Relaxed structures: ZnS0.5Te0.5/Hg0.0625Zn0.9375S0.8125Te0.1875 on GaAs(001)

Each layer is strained to the substrate's lattice, and an alloy is one quasirandom cell.

Bulk Hg0.0625Zn0.9375S0.8125Te0.1875, strained in its (001) plane (1 Hg, 13 S, 3 Te and 15 Zn atoms), relaxed in r2SCAN+rVV10:
32
Lattice="7.9917 0 0 0 7.9917 0 0 0 10.7842" pbc="T T T"
Zn 3.862 4.012 0.556
Zn 0.178 4.164 0.671
Zn 3.961 7.971 0.716
Hg 7.975 7.901 0.877
S 2.04 4.029 2.071
Te 5.987 4.014 2.053
S 2.153 7.978 2.178
S 5.822 7.965 2.202
Zn 2.021 2.001 3.369
Zn 2.025 6.009 3.409
Zn 5.972 1.888 3.536
Zn 5.965 6.093 3.581
S 0.055 1.944 4.711
S 3.942 1.963 4.749
S 0.052 6.03 4.729
S 3.938 6.028 4.748
Zn 0.149 3.975 5.948
Zn 3.85 4.013 5.902
Zn 0.037 7.99 6.075
Zn 3.971 7.967 6.058
S 2.035 4.016 7.349
Te 5.963 4.014 7.343
S 5.973 7.958 7.349
S 2.027 7.958 7.354
Zn 2.17 1.972 8.555
Zn 5.792 1.845 8.722
Zn 2.027 6.014 8.695
Zn 5.975 6.125 8.841
Te 0.039 2.052 9.996
S 0.056 5.954 9.988
S 3.931 1.941 10.118
S 3.95 6.049 10.1

A superlattice of the two layers (2 Hg, 34 S, 14 Te and 46 Zn atoms), relaxed in r2SCAN:
96
Lattice="7.9917 0 0 0 7.9917 0 0 0 33.5655" pbc="T T T"
Zn 7.867 3.969 0.668
Zn 0.03 0.033 0.803
Zn 4.136 3.975 0.797
Zn 3.972 0.025 0.894
S 6.032 0.032 2.111
S 6.044 3.967 2.145
S 1.962 0.05 2.177
Te 1.962 3.983 2.21
Zn 6.117 6.014 3.365
Zn 6.022 1.973 3.481
Zn 1.855 6.189 3.579
Zn 1.978 1.847 3.688
S 4.061 1.923 4.876
S 7.931 1.955 4.898
S 7.919 6.065 4.891
Te 4.051 6.042 4.955
Zn 7.969 4.018 6.104
Zn 7.851 0.019 6.272
Zn 4.013 3.788 6.268
Zn 4.182 0.186 6.46
Te 1.963 0.04 7.842
S 6.073 0.081 7.83
Te 1.946 3.921 7.827
Te 6.044 3.962 7.852
Zn 6.017 6.195 9.212
Zn 6.153 1.844 9.394
Zn 2.022 5.968 9.397
Zn 1.794 1.977 9.572
Te 4.034 1.934 10.926
S 7.912 1.922 10.967
Te 7.949 6.028 10.951
Te 4.077 6.053 10.952
Zn 7.811 3.813 12.341
Zn 7.967 0.138 12.527
Zn 4.209 3.977 12.478
Zn 4.017 0.016 12.689
Te 1.981 3.943 13.814
S 6.046 0.045 13.942
S 1.95 0.063 13.875
S 6.046 3.927 13.901
Zn 6.134 5.964 15.144
Zn 1.859 6.14 15.194
Zn 5.985 1.998 15.315
Zn 2.029 1.861 15.379
S 0.007 2.051 16.58
S 0.004 5.912 16.57
S 4 1.939 16.7
Te 4 6.035 16.658
Zn 0.146 3.967 17.912
Zn 3.839 3.846 18.068
Hg 7.904 7.977 18.097
Zn 4.02 0.132 18.225
S 2.064 0.029 19.517
S 1.952 3.964 19.459
Te 6.031 3.964 19.461
S 5.885 0.036 19.648
Zn 1.971 1.975 20.816
Zn 1.975 6.017 20.751
Zn 5.974 6.087 20.944
Zn 6.013 1.911 21.037
S 3.916 6.031 22.109
S 0.061 1.951 22.226
S 3.929 1.962 22.179
S 0.042 6.039 22.153
Zn 3.842 4.028 23.328
Zn 0.146 4.015 23.418
Zn 3.964 7.957 23.485
Zn 0.027 7.97 23.551
S 2.039 4.028 24.809
Te 5.945 4.026 24.811
S 2.031 7.952 24.819
S 5.954 7.953 24.824
Zn 2.154 1.976 26.025
Zn 5.786 1.848 26.207
Zn 2.023 6.014 26.175
Zn 5.966 6.127 26.34
Te 0.036 2.072 27.498
S 0.058 5.972 27.492
S 3.912 1.946 27.607
S 3.932 6.05 27.598
Zn 3.858 4.016 28.853
Zn 0.181 4.191 28.979
Zn 3.926 7.975 28.996
Hg 0.053 7.931 29.187
S 2.047 4.038 30.398
Te 5.978 4.034 30.358
S 5.82 7.96 30.441
S 2.178 7.965 30.561
Zn 2.034 2.029 31.731
Zn 5.955 1.855 31.783
Zn 2.07 5.968 31.813
Zn 5.945 6.138 31.874
S 0.002 1.956 32.985
S 3.997 1.979 33.1
S 0.011 6.042 33.053
S 4.003 6.022 33.183
